Relaxed structures: Pm-3m TmTl(110) on Fm-3m LiCl(100)

2 cells of TmTl(110) on 3 of LiCl(100), with [001] along [011]; the film is strained by +2.8% and −3.1% in the plane and +0.7% along its normal. The learned potential PET-MAD placed the film on the substrate, for up to three pairs of terminations. DFT then relaxed up to 6 Å on each side of the interface, with the rest of the substrate held and the rest of the film rigid, and the same atoms of each slab alone.

The interface (24 Cl, 24 Li, 10 Tl and 10 Tm atoms), relaxed in r2SCAN+rVV10:
68
Lattice="3.5939 0 0 0 10.7818 0 0 0 46.08" pbc="T T F"
Cl 0.003 3.591 7.034
Cl 0.003 7.185 7.034
Cl 0.003 10.779 7.034
Li 1.8 1.8 7.21
Li 1.8 5.394 7.21
Li 1.8 8.988 7.21
Li 0.009 0.006 9.575
Cl 1.797 1.794 9.641
Li 0.009 3.6 9.575
Cl 1.797 5.388 9.641
Li 0.009 7.194 9.575
Cl 1.797 8.982 9.641
Cl 0 0 12.159
Li 1.797 1.797 12.159
Cl 0 3.594 12.159
Li 1.797 5.391 12.159
Cl 0 7.188 12.159
Li 1.797 8.985 12.159
Li 0 0 14.701
Cl 1.797 1.797 14.701
Li 0 3.594 14.701
Cl 1.797 5.391 14.701
Li 0 7.188 14.701
Cl 1.797 8.985 14.701
Cl 0 0 17.242
Li 1.797 1.797 17.242
Cl 0 3.594 17.242
Li 1.797 5.391 17.242
Cl 0 7.188 17.242
Li 1.797 8.985 17.242
Li 0 0 19.783
Cl 1.797 1.797 19.783
Li 0 3.594 19.783
Cl 1.797 5.391 19.783
Li 0 7.188 19.783
Cl 1.797 8.985 19.783
Li 1.799 1.789 22.24
Cl 0.002 3.67 22.285
Li 1.799 5.414 22.319
Li 1.799 8.993 22.335
Cl 0.002 10.727 22.305
Cl 0.002 7.202 22.52
Cl 1.8 1.825 24.604
Li 0.003 3.447 24.786
Li 0.003 0.203 24.9
Cl 1.801 5.262 25.111
Cl 1.801 9.145 25.169
Li 0.004 7.191 25.3
Tl 0.004 1.805 27.799
Tm 1.802 4.636 27.804
Tm 1.802 9.94 27.838
Tl 0.005 7.237 28.189
Tl 0.005 4.947 30.52
Tm 1.802 2.299 30.587
Tl 0.005 10.435 30.562
Tm 1.802 7.673 30.728
Tl 0.006 2.259 33.255
Tm 1.803 4.955 33.255
Tl 0.006 7.65 33.255
Tm 1.803 10.346 33.255
Tm 1.8 2.27 35.968
Tl 0.004 4.969 35.973
Tm 1.8 7.661 35.968
Tl 0.004 10.36 35.973
Tm 1.798 4.97 38.684
Tm 1.798 10.361 38.684
Tl 3.593 2.273 38.847
Tl 3.593 7.664 38.847

The strained slab of Pm-3m TmTl(110) alone (10 Tl and 10 Tm atoms), relaxed in r2SCAN+rVV10:
20
Lattice="3.5939 0 0 0 10.7818 0 0 0 25.6" pbc="T T F"
Tl 0.011 3.361 7.325
Tl 0.011 8.752 7.327
Tm 1.809 0.581 7.481
Tm 1.808 5.973 7.481
Tl 0.009 0.14 10.093
Tm 1.804 2.834 10.146
Tl 0.009 5.53 10.092
Tm 1.805 8.225 10.147
Tl 0.008 2.559 12.766
Tm 1.805 5.254 12.766
Tl 0.008 7.95 12.766
Tm 1.805 10.645 12.766
Tm 1.802 2.57 15.479
Tl 0.006 5.269 15.484
Tm 1.802 7.961 15.479
Tl 0.006 10.66 15.484
Tm 1.8 5.27 18.195
Tm 1.8 10.661 18.195
Tl 0.002 2.573 18.358
Tl 0.002 7.964 18.358
